Relaxed crystal structures

Mn5Fe (P-3m1), relaxed in r2SCAN:
{"group": "P-3m1", "cell": {"a": 4.25, "c": 5.219}, "sites": [["Fe", "1a", 0, 0, 0], ["Mn", "1b", 0, 0, 0.5], ["Mn", "2d", "1/3", "2/3", 0.2241], ["Mn", "2d", "1/3", "2/3", 0.7411]]}
